Relaxed structures from a DFT study of Bi substituting for Al at the Σ7 (321)[-111] symmetric tilt grain boundary in fcc Al; one Bi atom per 0.30 nm² of boundary, pulled along its normal at 0 K with the lateral lattice held, 52-site bicrystal 4.9 Å across at its narrowest with boundaries 14 Å apart

They can include metastable forms, forms that only their symmetry keeps from distorting, and reference structures, such as a clean host or a free molecule. Many lattices were held, and may come from another functional. Learned potentials proposed many of the starting structures, and made any amorphous part.

A periodic cell (50 Al and 2 Bi atoms), relaxed in r2SCAN with the lattice held, which leaves a compressive stress of 3.2 GPa along z:
52
Lattice="4.6057 4.3083 0 -2.3029 4.3083 0 0 0 28.5962" pbc="T T T"
Al 1.322 1.713 0.487
Al 1.199 4.403 0.566
Bi -1.44 3.049 0.774
Al 3.346 4.606 2.081
Al 0.985 6.117 2.59
Al 1.017 3.29 3.033
Al -1.259 4.87 3.535
Al 3.341 6.431 4.1
Al 3.341 3.638 4.64
Al 1.047 5.163 5.159
Al 1.049 2.397 5.671
Al -1.25 3.952 6.193
Al 3.35 5.49 6.713
Al 1.052 7.024 7.243
Al 1.051 4.253 7.765
Al 1.052 1.477 8.284
Al -1.246 3.015 8.819
Al 3.351 4.556 9.339
Al 1.051 6.118 9.849
Al 1.056 3.331 10.366
Al -1.252 4.852 10.9
Al 3.36 6.382 11.441
Al 3.359 3.653 12.023
Al 1.075 5.218 12.431
Al 1.078 2.375 12.934
Al -1.235 3.889 13.508
Al 0.973 6.907 14.784
Al 1.096 4.217 14.864
Bi 3.736 5.571 15.073
Al -1.05 4.014 16.38
Al 1.31 2.503 16.889
Al 1.277 5.33 17.331
Al 3.554 3.75 17.834
Al -1.045 2.189 18.398
Al -1.046 4.982 18.938
Al 1.247 3.458 19.457
Al 1.246 6.223 19.97
Al 3.545 4.668 20.492
Al -1.056 3.13 21.012
Al 1.242 1.596 21.541
Al 1.243 4.367 22.063
Al 1.242 7.143 22.583
Al 3.54 5.605 23.117
Al -1.057 4.064 23.637
Al 1.243 2.502 24.147
Al 1.238 5.289 24.664
Al 3.547 3.768 25.199
Al -1.066 2.238 25.739
Al -1.065 4.967 26.322
Al 1.219 3.401 26.73
Al 1.216 6.245 27.232
Al 3.529 4.731 27.806

A periodic cell (50 Al and 2 Bi atoms), relaxed in r2SCAN with the lattice held, which leaves a compressive stress of 0.0 GPa along z:
52
Lattice="4.6057 4.3083 0 -2.3029 4.3083 0 0 0 29.454" pbc="T T T"
Al 1.405 1.745 0.293
Al 1.24 4.423 0.529
Bi -1.427 3.061 0.953
Al 3.25 4.526 2.22
Al 0.86 6.027 2.685
Al 0.91 3.218 3.129
Al -1.367 4.8 3.739
Al 3.221 6.345 4.267
Al 3.217 3.549 4.811
Al 0.929 5.084 5.336
Al 0.922 2.331 5.867
Al -1.378 3.875 6.406
Al 3.225 5.412 6.928
Al 0.925 6.945 7.467
Al 0.923 4.178 8.003
Al 0.922 1.402 8.53
Al -1.377 2.942 9.077
Al 3.22 4.485 9.601
Al 0.917 6.041 10.124
Al 0.922 3.25 10.658
Al -1.391 4.779 11.21
Al 3.218 6.314 11.75
Al 3.224 3.582 12.321
Al 0.926 5.132 12.751
Al 0.911 2.309 13.288
Al -1.373 3.82 13.912
Al 0.887 6.873 15.019
Al 1.052 4.196 15.256
Bi 3.719 5.558 15.681
Al -0.958 4.091 16.947
Al 1.432 2.591 17.412
Al 1.382 5.4 17.855
Al 3.659 3.817 18.466
Al -0.929 2.272 18.995
Al -0.925 5.068 19.538
Al 1.363 3.533 20.063
Al 1.369 6.287 20.594
Al 3.67 4.742 21.133
Al -0.933 3.206 21.655
Al 1.367 1.673 22.194
Al 1.369 4.44 22.73
Al 1.37 7.216 23.257
Al 3.669 5.676 23.804
Al -0.927 4.133 24.329
Al 1.375 2.577 24.851
Al 1.371 5.368 25.385
Al 3.684 3.839 25.938
Al -0.925 2.303 26.478
Al -0.932 5.036 27.048
Al 1.366 3.486 27.478
Al 1.381 6.309 28.015
Al 3.665 4.798 28.639

A periodic cell (50 Al and 2 Bi atoms), relaxed in r2SCAN with the lattice held, which leaves a tensile stress of 2.1 GPa along z:
52
Lattice="4.6057 4.3083 0 -2.3029 4.3083 0 0 0 30.3119" pbc="T T T"
Al 1.48 1.754 0.147
Al 1.302 4.434 0.512
Bi -1.416 3.069 1.055
Al 3.184 4.49 2.362
Al 0.779 5.991 2.772
Al 0.833 3.205 3.288
Al -1.441 4.78 3.914
Al 3.131 6.319 4.432
Al 3.135 3.521 4.989
Al 0.844 5.066 5.521
Al 0.832 2.309 6.066
Al -1.469 3.852 6.617
Al 3.133 5.389 7.143
Al 0.831 6.92 7.696
Al 0.83 4.154 8.238
Al 0.827 1.378 8.775
Al -1.472 2.921 9.33
Al 3.124 4.46 9.861
Al 0.82 6.011 10.399
Al 0.82 3.22 10.949
Al -1.489 4.756 11.506
Al 3.118 6.292 12.051
Al 3.124 3.551 12.609
Al 0.822 5.092 13.083
Al 0.796 2.289 13.64
Al -1.478 3.801 14.261
Al 0.815 6.875 15.302
Al 0.994 4.195 15.668
Bi 3.713 5.56 16.21
Al -0.888 4.137 17.518
Al 1.518 2.636 17.928
Al 1.464 5.422 18.445
Al 3.737 3.847 19.07
Al -0.834 2.308 19.588
Al -0.838 5.107 20.145
Al 1.452 3.562 20.678
Al 1.465 6.318 21.223
Al 3.765 4.776 21.773
Al -0.836 3.239 22.299
Al 1.466 1.707 22.852
Al 1.466 4.474 23.395
Al 1.47 7.249 23.931
Al 3.769 5.707 24.486
Al -0.827 4.167 25.017
Al 1.477 2.617 25.556
Al 1.476 5.407 26.106
Al 3.786 3.872 26.663
Al -0.821 2.337 27.207
Al -0.828 5.077 27.766
Al 1.474 3.536 28.24
Al 1.501 6.34 28.797
Al 3.774 4.827 29.418

A periodic cell (50 Al and 2 Bi atoms), relaxed in r2SCAN with the lattice held, which leaves a tensile stress of 3.8 GPa along z:
52
Lattice="4.6057 4.3083 0 -2.3029 4.3083 0 0 0 31.1698" pbc="T T T"
Al 1.553 1.81 0.032
Al 1.396 4.516 0.463
Bi -1.373 3.105 1.155
Al 3.096 4.421 2.51
Al 0.709 5.926 2.886
Al 0.749 3.152 3.491
Al -1.52 4.723 4.082
Al 3.038 6.259 4.607
Al 3.054 3.464 5.183
Al 0.753 5.013 5.721
Al 0.741 2.251 6.276
Al -1.56 3.792 6.83
Al 3.04 5.329 7.362
Al 0.739 6.858 7.929
Al 0.738 4.09 8.476
Al 0.733 1.315 9.019
Al 3.039 7.166 9.58
Al 3.028 4.394 10.12
Al 0.725 5.941 10.674
Al 0.722 3.152 11.234
Al -1.586 4.689 11.789
Al 3.023 6.222 12.339
Al 3.02 3.475 12.9
Al 0.721 5.016 13.405
Al 0.685 2.224 13.98
Al -1.598 3.745 14.564
Al 0.747 6.821 15.618
Al 0.903 4.114 16.048
Bi 3.674 5.524 16.739
Al -0.795 4.208 18.095
Al 1.592 2.704 18.47
Al 1.551 5.478 19.076
Al 3.82 3.906 19.666
Al -0.738 2.37 20.192
Al -0.754 5.166 20.768
Al 1.546 3.617 21.306
Al 1.559 6.379 21.86
Al 3.86 4.837 22.415
Al -0.741 3.3 22.947
Al 1.561 1.771 23.514
Al 1.562 4.539 24.061
Al 1.566 7.314 24.605
Al -0.739 1.463 25.165
Al -0.728 4.236 25.705
Al 1.575 2.689 26.258
Al 1.577 5.478 26.818
Al 3.886 3.94 27.374
Al -0.723 2.408 27.924
Al -0.721 5.155 28.485
Al 1.579 3.613 28.99
Al 1.615 6.406 29.565
Al 3.898 4.884 30.149

A periodic cell (50 Al and 2 Bi atoms), relaxed in r2SCAN with the lattice held, which leaves a tensile stress of 4.6 GPa along z:
52
Lattice="4.6057 4.3083 0 -2.3029 4.3083 0 0 0 32.0277" pbc="T T T"
Al 1.742 5.244 0.485
Bi -0.898 3.083 1.088
Al 2.637 3.692 2.62
Al 0.39 5.26 3.177
Al 0.352 2.435 3.752
Al -1.952 3.994 4.202
Al 2.662 5.542 4.849
Al 2.667 2.766 5.426
Al 0.343 4.3 5.943
Al 0.351 1.529 6.51
Al 2.649 7.383 7.047
Al 2.641 4.608 7.614
Al 0.343 6.138 8.18
Al 0.341 3.37 8.721
Al 0.344 0.596 9.262
Al 2.646 6.437 9.816
Al 2.641 3.662 10.376
Al 0.342 5.206 10.949
Al 0.337 2.429 11.478
Al -1.966 3.967 12.028
Al 2.635 5.482 12.593
Al 2.621 2.721 13.181
Al 0.341 4.269 13.749
Al 0.285 1.501 14.264
Al 2.585 7.357 14.743
Al 0.369 6.065 15.921
Al 0.568 3.384 16.5
Bi 3.204 5.546 17.099
Al -0.329 4.937 18.635
Al 1.92 3.369 19.192
Al 1.957 6.194 19.766
Al 4.261 4.636 20.216
Al -0.353 3.088 20.863
Al -0.357 5.864 21.44
Al 1.966 4.329 21.958
Al 1.958 7.1 22.524
Al -0.34 1.247 23.061
Al -0.332 4.021 23.629
Al 1.966 2.491 24.194
Al 1.967 5.259 24.735
Al 1.965 8.033 25.276
Al -0.338 2.192 25.831
Al -0.333 4.967 26.39
Al 1.967 3.422 26.964
Al 1.971 6.199 27.492
Al 4.274 4.662 28.043
Al -0.326 3.146 28.607
Al -0.313 5.908 29.196
Al 1.967 4.359 29.764
Al 2.023 7.128 30.278
Al -0.277 1.272 30.758
Al 1.939 2.562 31.935

A periodic cell (50 Al and 2 Bi atoms), relaxed in r2SCAN with the lattice held, which leaves a tensile stress of 5.9 GPa along z:
52
Lattice="4.6057 4.3083 0 -2.3029 4.3083 0 0 0 32.8856" pbc="T T T"
Al 1.826 5.214 0.457
Bi -0.717 2.944 1.052
Al 2.549 3.737 2.772
Al 0.313 5.293 3.355
Al 0.252 2.467 3.885
Al -2.038 4.031 4.4
Al 2.571 5.574 5.038
Al 2.561 2.799 5.621
Al 0.25 4.332 6.153
Al 0.252 1.56 6.712
Al 2.549 7.412 7.263
Al 2.542 4.637 7.841
Al 0.239 6.164 8.406
Al 0.237 3.399 8.962
Al 0.24 0.624 9.506
Al 2.541 6.462 10.066
Al 2.536 3.684 10.632
Al 0.236 5.226 11.22
Al 0.233 2.448 11.753
Al -2.068 3.981 12.307
Al 2.527 5.493 12.874
Al 2.511 2.726 13.489
Al 0.238 4.284 14.089
Al 0.169 1.509 14.577
Al 2.485 7.36 15.047
Al 0.262 6.09 16.28
Al 0.484 3.415 16.906
Bi 3.027 5.684 17.494
Al -0.246 4.894 19.213
Al 1.99 3.337 19.793
Al 2.051 6.163 20.327
Al 4.341 4.599 20.84
Al -0.268 3.056 21.478
Al -0.258 5.831 22.061
Al 2.053 4.299 22.593
Al 2.051 7.07 23.153
Al -0.246 1.218 23.703
Al -0.238 3.993 24.281
Al 2.064 2.466 24.846
Al 2.066 5.231 25.402
Al 2.063 8.005 25.947
Al -0.238 2.167 26.506
Al -0.231 4.945 27.072
Al 2.068 3.403 27.66
Al 2.071 6.181 28.194
Al 4.372 4.649 28.747
Al -0.223 3.136 29.314
Al -0.207 5.903 29.929
Al 2.066 4.345 30.53
Al 2.135 7.12 31.015
Al -0.181 1.27 31.488
Al 2.044 2.537 32.72

A periodic cell (50 Al and 2 Bi atoms), relaxed in r2SCAN with the lattice held, which leaves a tensile stress of 4.4 GPa along z:
52
Lattice="4.6057 4.3083 0 -2.3029 4.3083 0 0 0 33.7435" pbc="T T T"
Al 2.137 4.608 0.313
Bi -0.471 2.519 0.449
Al 2.025 4.298 3.101
Al -0.201 5.854 3.795
Al -0.214 3.084 4.282
Al 4.386 4.621 4.736
Al 2.11 6.176 5.316
Al 2.096 3.41 5.939
Al -0.217 4.946 6.499
Al -0.226 2.157 7.018
Al 2.081 8.012 7.552
Al 2.074 5.241 8.135
Al 2.072 2.454 8.684
Al -0.235 3.994 9.249
Al -0.226 1.221 9.782
Al 2.067 7.063 10.336
Al 2.067 4.288 10.883
Al -0.245 5.831 11.48
Al -0.234 3.046 11.986
Al 4.363 4.579 12.55
Al 2.059 6.09 13.086
Al 2.051 3.327 13.717
Al -0.242 4.863 14.267
Al -0.296 2.129 14.772
Al 2.005 8.004 15.267
Al 2.163 2.334 16.382
Al 0.176 4.015 17.186
Bi 2.784 6.104 17.32
Al 0.287 4.325 19.974
Al 2.513 2.77 20.668
Al 2.526 5.54 21.154
Al -2.074 4.003 21.609
Al 0.202 2.447 22.19
Al 0.216 5.213 22.811
Al 2.529 3.678 23.371
Al 2.538 6.467 23.891
Al 0.23 0.611 24.424
Al 0.237 3.383 25.008
Al 0.24 6.169 25.556
Al 2.546 4.63 26.121
Al 2.537 7.402 26.654
Al 0.245 1.561 27.209
Al 0.244 4.336 27.756
Al 2.556 2.793 28.351
Al 2.546 5.578 28.858
Al -2.052 4.044 29.423
Al 0.252 2.533 29.959
Al 0.261 5.297 30.589
Al 2.554 3.761 31.14
Al 2.608 6.494 31.645
Al 0.307 0.619 32.139
Al 0.15 6.289 33.253

A periodic cell (50 Al and 2 Bi atoms), relaxed in r2SCAN with the lattice held, which leaves a tensile stress of 5.0 GPa along z:
52
Lattice="4.6057 4.3083 0 -2.3029 4.3083 0 0 0 33.3145" pbc="T T T"
Al 2.07 4.799 0.287
Bi -0.554 2.708 0.671
Al 2.243 4.185 2.998
Al 0.003 5.732 3.645
Al -0.061 2.926 4.018
Al -0.023 0.178 4.604
Al 2.296 6.044 5.198
Al 2.263 3.268 5.797
Al -0.035 4.797 6.35
Al -0.041 2.023 6.869
Al 2.262 7.874 7.418
Al 2.259 5.102 8.001
Al 2.255 2.314 8.548
Al -0.05 3.853 9.117
Al -0.042 1.082 9.649
Al 2.254 6.922 10.207
Al 2.252 4.147 10.76
Al -0.053 5.689 11.349
Al -0.047 2.903 11.875
Al -0.052 0.126 12.432
Al 2.248 5.949 12.983
Al 2.241 3.179 13.6
Al -0.057 4.717 14.159
Al -0.117 1.963 14.674
Al 2.202 7.839 15.18
Al 2.333 2.213 16.286
Al 0.234 3.828 16.946
Bi 2.857 5.923 17.342
Al 0.055 4.448 19.653
Al 2.296 2.901 20.297
Al 2.362 5.708 20.666
Al 2.322 8.455 21.258
Al 0.004 2.588 21.852
Al 0.039 5.365 22.449
Al 2.335 3.835 23.002
Al 2.342 6.608 23.52
Al 0.039 0.757 24.07
Al 0.042 3.529 24.653
Al 0.047 6.316 25.2
Al 2.352 4.777 25.769
Al 2.344 7.548 26.301
Al 0.048 1.708 26.859
Al 0.051 4.482 27.412
Al 2.356 2.94 28.001
Al 2.35 5.725 28.527
Al 2.356 8.502 29.084
Al 0.056 2.68 29.634
Al 0.064 5.449 30.252
Al 2.361 3.911 30.811
Al 2.421 6.664 31.327
Al 0.103 0.788 31.831
Al -0.028 6.415 32.937

A periodic cell (50 Al and 2 Bi atoms), relaxed in r2SCAN with the lattice held, which leaves a tensile stress of 5.7 GPa along z:
52
Lattice="4.6057 4.3083 0 -2.3029 4.3083 0 0 0 33.1001" pbc="T T T"
Al 1.895 5.056 0.377
Bi -0.693 2.847 0.879
Al 2.441 3.914 2.882
Al 0.207 5.475 3.473
Al 0.124 2.657 3.913
Al -2.137 4.223 4.488
Al 2.472 5.771 5.108
Al 2.447 2.991 5.696
Al 0.148 4.522 6.241
Al 0.145 1.75 6.776
Al 2.444 7.601 7.33
Al 2.439 4.827 7.913
Al 0.133 6.35 8.469
Al 0.132 3.584 9.034
Al 0.137 0.811 9.572
Al 2.437 6.648 10.132
Al 2.432 3.871 10.696
Al 0.13 5.414 11.284
Al 0.132 2.633 11.817
Al -2.173 4.161 12.369
Al 2.423 5.675 12.932
Al 2.411 2.905 13.561
Al 0.128 4.458 14.139
Al 0.062 1.683 14.631
Al 2.382 7.546 15.116
Al 0.19 6.261 16.325
Al 0.397 3.574 16.925
Bi 2.984 5.784 17.436
Al -0.147 4.719 19.43
Al 2.087 3.159 20.023
Al 2.169 5.977 20.463
Al 4.432 4.411 21.037
Al -0.178 2.863 21.657
Al -0.152 5.642 22.245
Al 2.148 4.111 22.789
Al 2.151 6.883 23.325
Al -0.148 1.032 23.879
Al -0.143 3.806 24.462
Al 2.163 2.283 25.018
Al 2.164 5.048 25.583
Al 2.159 7.822 26.121
Al -0.14 1.984 26.681
Al -0.135 4.761 27.245
Al 2.167 3.219 27.833
Al 2.165 5.999 28.366
Al 4.47 4.471 28.918
Al -0.126 2.957 29.48
Al -0.114 5.727 30.11
Al 2.169 4.174 30.689
Al 2.236 6.948 31.18
Al -0.084 1.084 31.665
Al 2.105 2.37 32.873

A periodic cell (50 Al and 2 Bi atoms), relaxed in PBEsol with the lattice held, which leaves a compressive stress of 2.1 GPa along z:
52
Lattice="4.6375 4.338 0 -2.3188 4.338 0 0 0 28.7938" pbc="T T T"
Al 1.347 1.703 0.576
Al 1.243 4.421 0.598
Bi -1.41 3.054 0.657
Al 3.47 4.672 2.059
Al 1.099 6.208 2.587
Al 1.103 3.339 3.057
Al -1.176 4.926 3.517
Al 3.447 6.51 4.101
Al 3.447 3.702 4.657
Al 1.133 5.235 5.182
Al 1.135 2.44 5.701
Al -1.183 4.012 6.224
Al 3.447 5.564 6.749
Al 1.132 7.108 7.287
Al 1.131 4.317 7.813
Al 1.129 1.525 8.337
Al -1.185 3.071 8.877
Al 3.442 4.624 9.403
Al 1.125 6.199 9.92
Al 1.128 3.395 10.443
Al -1.192 4.928 10.972
Al 3.448 6.463 11.527
Al 3.434 3.715 12.117
Al 1.152 5.296 12.543
Al 1.149 2.421 13.038
Al -1.21 3.959 13.585
Al 1.075 4.253 14.994
Al 0.97 6.971 14.968
Bi 3.727 5.62 15.061
Al -1.15 4.004 16.458
Al 1.223 2.467 16.985
Al 1.216 5.336 17.454
Al 3.496 3.748 17.916
Al -1.128 2.164 18.499
Al -1.128 4.973 19.055
Al 1.186 3.44 19.579
Al 1.184 6.234 20.099
Al 3.5 4.662 20.621
Al -1.129 3.11 21.146
Al 1.185 1.566 21.684
Al 1.187 4.357 22.21
Al 1.188 7.149 22.734
Al 3.502 5.603 23.274
Al -1.126 4.05 23.8
Al 1.192 2.475 24.317
Al 1.188 5.277 24.839
Al 3.508 3.746 25.368
Al -1.133 2.21 25.924
Al -1.119 4.958 26.514
Al 1.163 3.377 26.94
Al 1.165 6.252 27.434
Al 3.525 4.713 27.98

A periodic cell (50 Al and 2 Bi atoms), relaxed in PBEsol with the lattice held, which leaves a tensile stress of 0.8 GPa along z:
52
Lattice="4.6375 4.338 0 -2.3188 4.338 0 0 0 29.6576" pbc="T T T"
Al 1.407 1.745 0.379
Al 1.272 4.456 0.546
Bi -1.402 3.074 0.877
Al 3.354 4.59 2.193
Al 0.946 6.108 2.684
Al 0.964 3.255 3.109
Al -1.311 4.852 3.714
Al 3.302 6.419 4.266
Al 3.291 3.605 4.822
Al 0.988 5.146 5.355
Al 0.981 2.37 5.887
Al -1.338 3.929 6.435
Al 3.296 5.478 6.964
Al 0.977 7.021 7.511
Al 0.976 4.235 8.054
Al 0.972 1.44 8.585
Al -1.343 2.99 9.141
Al 3.284 4.544 9.674
Al 0.964 6.113 10.201
Al 0.968 3.301 10.743
Al -1.361 4.838 11.294
Al 3.276 6.384 11.85
Al 3.275 3.638 12.442
Al 0.974 5.2 12.863
Al 0.951 2.334 13.403
Al -1.373 3.866 14.013
Al 0.897 6.937 15.201
Al 1.031 4.226 15.375
Bi 3.705 5.607 15.709
Al -1.05 4.089 17.022
Al 1.361 2.57 17.51
Al 1.34 5.422 17.941
Al 3.616 3.826 18.544
Al -0.996 2.26 19.095
Al -0.986 5.074 19.651
Al 1.317 3.533 20.184
Al 1.324 6.309 20.717
Al 3.643 4.75 21.264
Al -0.992 3.2 21.794
Al 1.328 1.658 22.34
Al 1.328 4.444 22.883
Al 1.332 7.24 23.414
Al 3.647 5.69 23.971
Al -0.98 4.136 24.503
Al 1.34 2.566 25.03
Al 1.336 5.378 25.572
Al 3.665 3.842 26.123
Al -0.973 2.296 26.68
Al -0.972 5.041 27.273
Al 1.33 3.48 27.693
Al 1.352 6.346 28.232
Al 3.676 4.815 28.842

A periodic cell (50 Al and 2 Bi atoms), relaxed in PBEsol with the lattice held, which leaves a tensile stress of 2.8 GPa along z:
52
Lattice="4.6375 4.338 0 -2.3188 4.338 0 0 0 30.5214" pbc="T T T"
Al 1.476 1.757 0.252
Al 1.33 4.468 0.528
Bi -1.384 3.073 0.987
Al 3.305 4.551 2.319
Al 0.871 6.062 2.764
Al 0.898 3.233 3.227
Al -1.375 4.826 3.889
Al 3.22 6.385 4.422
Al 3.212 3.566 4.988
Al 0.912 5.116 5.534
Al 0.895 2.34 6.08
Al -1.424 3.895 6.644
Al 3.211 5.444 7.178
Al 0.887 6.985 7.737
Al 0.889 4.2 8.293
Al 0.882 1.404 8.832
Al -1.435 2.956 9.399
Al 3.192 4.506 9.941
Al 0.87 6.07 10.485
Al 0.87 3.256 11.044
Al -1.459 4.797 11.603
Al 3.178 6.347 12.164
Al 3.179 3.591 12.754
Al 0.87 5.143 13.206
Al 0.833 2.292 13.768
Al -1.475 3.825 14.395
Al 0.83 6.916 15.513
Al 0.976 4.205 15.788
Bi 3.689 5.6 16.249
Al -0.998 4.123 17.579
Al 1.436 2.611 18.024
Al 1.409 5.441 18.489
Al 3.682 3.848 19.149
Al -0.913 2.289 19.683
Al -0.905 5.107 20.248
Al 1.396 3.557 20.794
Al 1.412 6.332 21.341
Al 3.731 4.778 21.904
Al -0.903 3.229 22.438
Al 1.42 1.689 22.998
Al 1.417 4.474 23.553
Al 1.425 7.271 24.093
Al 3.741 5.719 24.659
Al -0.886 4.168 25.202
Al 1.437 2.604 25.745
Al 1.437 5.417 26.304
Al 3.765 3.877 26.863
Al -0.87 2.328 27.423
Al -0.873 5.083 28.013
Al 1.437 3.531 28.467
Al 1.473 6.381 29.028
Al 3.782 4.849 29.655

A periodic cell (50 Al and 2 Bi atoms), relaxed in PBEsol with the lattice held, which leaves a tensile stress of 4.5 GPa along z:
52
Lattice="4.6375 4.338 0 -2.3188 4.338 0 0 0 31.3852" pbc="T T T"
Al 1.548 1.776 0.14
Al 1.403 4.496 0.502
Bi -1.346 3.077 1.077
Al 3.256 4.517 2.447
Al 0.811 6.027 2.84
Al 0.839 3.219 3.384
Al -1.433 4.806 4.051
Al 3.144 6.359 4.578
Al 3.146 3.537 5.16
Al 0.841 5.092 5.718
Al 0.82 2.312 6.274
Al -1.501 3.863 6.85
Al 3.132 5.412 7.388
Al 0.807 6.95 7.963
Al 0.81 4.164 8.527
Al 0.8 1.367 9.077
Al -1.518 2.917 9.651
Al 3.106 4.465 10.203
Al 0.785 6.023 10.764
Al 0.782 3.21 11.337
Al -1.546 4.754 11.899
Al 3.089 6.3 12.467
Al 3.087 3.535 13.056
Al 0.773 5.083 13.544
Al 0.727 2.249 14.125
Al -1.579 3.786 14.741
Al 0.76 6.893 15.832
Al 0.903 4.172 16.194
Bi 3.651 5.594 16.769
Al -0.95 4.151 18.139
Al 1.496 2.64 18.532
Al 1.468 5.447 19.077
Al 3.74 3.86 19.744
Al -0.836 2.307 20.271
Al -0.838 5.129 20.852
Al 1.467 3.574 21.411
Al 1.488 6.353 21.969
Al 3.809 4.802 22.542
Al -0.824 3.254 23.082
Al 1.5 1.716 23.655
Al 1.499 4.502 24.22
Al 1.508 7.299 24.771
Al 3.827 5.749 25.344
Al -0.799 4.202 25.897
Al 1.523 2.644 26.456
Al 1.527 5.458 27.03
Al 3.855 3.915 27.594
Al -0.781 2.367 28.16
Al -0.778 5.132 28.749
Al 1.536 3.584 29.237
Al 1.582 6.419 29.819
Al 3.887 4.882 30.435

A periodic cell (50 Al and 2 Bi atoms), relaxed in PBEsol with the lattice held, which leaves a tensile stress of 6.0 GPa along z:
52
Lattice="4.6375 4.338 0 -2.3188 4.338 0 0 0 32.249" pbc="T T T"
Al 1.606 1.829 0.049
Al 1.476 4.568 0.467
Bi -1.283 3.069 1.165
Al 3.199 4.458 2.564
Al 0.76 5.967 2.937
Al 0.785 3.174 3.56
Al -1.491 4.757 4.204
Al 3.076 6.308 4.735
Al 3.089 3.491 5.34
Al 0.773 5.047 5.907
Al 0.751 2.262 6.469
Al -1.567 3.814 7.055
Al 3.064 5.361 7.602
Al 0.737 6.899 8.188
Al 0.74 4.111 8.765
Al 0.728 1.315 9.323
Al 3.045 7.201 9.903
Al 3.031 4.41 10.47
Al 0.712 5.963 11.048
Al 0.706 3.152 11.627
Al -1.621 4.698 12.194
Al 3.016 6.243 12.77
Al 3.007 3.468 13.365
Al 0.691 5.018 13.881
Al 0.64 2.197 14.479
Al -1.671 3.743 15.076
Al 0.71 6.839 16.172
Al 0.84 4.1 16.592
Bi 3.599 5.599 17.289
Al -0.884 4.211 18.689
Al 1.555 2.702 19.063
Al 1.531 5.495 19.685
Al 3.807 3.911 20.328
Al -0.761 2.361 20.86
Al -0.774 5.177 21.465
Al 1.542 3.621 22.032
Al 1.563 6.406 22.594
Al 3.882 4.854 23.179
Al -0.75 3.307 23.727
Al 1.577 1.769 24.313
Al 1.575 4.557 24.89
Al 1.586 7.352 25.448
Al -0.731 1.466 26.029
Al -0.717 4.258 26.593
Al 1.602 2.704 27.173
Al 1.608 5.516 27.752
Al 3.936 3.971 28.318
Al -0.702 2.426 28.895
Al -0.693 5.2 29.491
Al 1.624 3.65 30.005
Al 1.675 6.47 30.602
Al 3.985 4.925 31.202

A periodic cell (50 Al and 2 Bi atoms), relaxed in PBEsol with the lattice held, which leaves a tensile stress of 6.3 GPa along z:
52
Lattice="4.6375 4.338 0 -2.3188 4.338 0 0 0 33.1128" pbc="T T T"
Al 1.707 5.33 0.534
Bi -0.911 3.12 1.173
Al 2.773 3.659 2.605
Al 0.493 5.236 3.277
Al 0.447 2.39 3.821
Al -1.887 3.951 4.304
Al 2.775 5.511 4.979
Al 2.77 2.721 5.586
Al 0.422 4.253 6.103
Al 0.431 1.462 6.702
Al 2.746 7.355 7.27
Al 2.731 4.561 7.85
Al 0.413 6.098 8.435
Al 0.412 3.313 9.005
Al 0.41 0.516 9.566
Al 2.723 6.396 10.135
Al 2.719 3.603 10.719
Al 0.402 5.155 11.323
Al 0.39 2.352 11.863
Al -1.925 3.897 12.439
Al 2.699 5.423 13.023
Al 2.674 2.636 13.627
Al 0.393 4.197 14.238
Al 0.31 1.407 14.767
Al 2.638 7.308 15.249
Al 0.399 6.034 16.429
Al 0.605 3.333 17.084
Bi 3.225 5.541 17.732
Al -0.455 4.998 19.163
Al 1.825 3.423 19.832
Al 1.87 6.271 20.378
Al 4.205 4.711 20.862
Al -0.457 3.151 21.536
Al -0.453 5.942 22.144
Al 1.896 4.409 22.659
Al 1.887 7.2 23.259
Al -0.429 1.307 23.827
Al -0.413 4.102 24.408
Al 1.904 2.566 24.992
Al 1.905 5.351 25.563
Al 1.907 8.147 26.123
Al -0.406 2.267 26.692
Al -0.402 5.061 27.275
Al 1.915 3.509 27.881
Al 1.927 6.311 28.42
Al 4.242 4.766 28.996
Al -0.383 3.241 29.58
Al -0.357 6.028 30.183
Al 1.924 4.467 30.795
Al 2.008 7.256 31.326
Al -0.32 1.355 31.804
Al 1.916 2.632 32.985

A periodic cell (50 Al and 2 Bi atoms), relaxed in PBEsol with the lattice held, which leaves a tensile stress of 7.1 GPa along z:
52
Lattice="4.6375 4.338 0 -2.3188 4.338 0 0 0 33.9767" pbc="T T T"
Al 1.591 5.385 0.745
Bi -0.758 2.91 1.294
Al 2.75 3.401 2.652
Al 0.483 4.995 3.466
Al 0.43 2.138 3.984
Al -1.934 3.687 4.451
Al 2.757 5.255 5.167
Al 0.421 6.806 5.778
Al 0.387 3.993 6.283
Al 0.399 1.204 6.909
Al 2.709 7.098 7.474
Al 2.688 4.305 8.065
Al 0.372 5.843 8.659
Al 0.366 3.058 9.232
Al -1.954 4.599 9.808
Al 2.676 6.14 10.38
Al 2.671 3.339 10.975
Al 0.352 4.889 11.59
Al 0.337 2.09 12.133
Al 2.672 7.976 12.715
Al 2.641 5.151 13.294
Al 0.301 6.704 13.902
Al 0.381 3.944 14.633
Al 0.261 1.147 15.053
Al 2.602 7.032 15.515
Al 0.311 5.866 16.743
Al 0.719 3.275 17.729
Bi 3.069 5.756 18.29
Al -0.44 5.263 19.637
Al 1.826 3.668 20.454
Al 1.879 6.527 20.974
Al 4.244 4.978 21.438
Al -0.447 3.41 22.157
Al 1.89 1.859 22.767
Al 1.926 4.672 23.27
Al 1.912 7.461 23.899
Al -0.398 1.566 24.464
Al -0.375 4.36 25.053
Al 1.94 2.821 25.649
Al 1.946 5.606 26.221
Al 4.267 4.066 26.796
Al -0.362 2.525 27.369
Al -0.357 5.325 27.965
Al 1.962 3.775 28.58
Al 1.978 6.575 29.12
Al -0.357 0.688 29.705
Al -0.327 3.514 30.285
Al 2.016 1.96 30.89
Al 1.934 4.719 31.626
Al 2.056 7.515 32.045
Al -0.285 1.63 32.503
Al 2.004 2.795 33.733
